Relaxed crystal structures

RuPI (P213), relaxed in r2SCAN:
{"group": "P2_13", "cell": {"a": 6.113}, "sites": [["Ru", "4a", -0.0256, -0.0256, -0.0256], ["P", "4a", 0.3745, 0.3745, 0.3745], ["I", "4a", 0.6257, 0.6257, 0.6257]]}

Ru2P2SeS (P21), relaxed in r2SCAN:
{"group": "P2_1", "cell": {"a": 5.897, "b": 5.87, "c": 5.924, "beta": 111.16}, "sites": [["Ru", "2a", 0.2786, 0.009, 0.0428], ["Ru", "2a", 0.7168, 0.9911, 0.4592], ["P", "2a", 0.3445, 0.3717, 0.9288], ["P", "2a", 0.6529, 0.6353, 0.5741], ["S", "2a", 0.1626, 0.6132, 0.1081], ["Se", "2a", 0.8415, 0.3837, 0.3901]]}
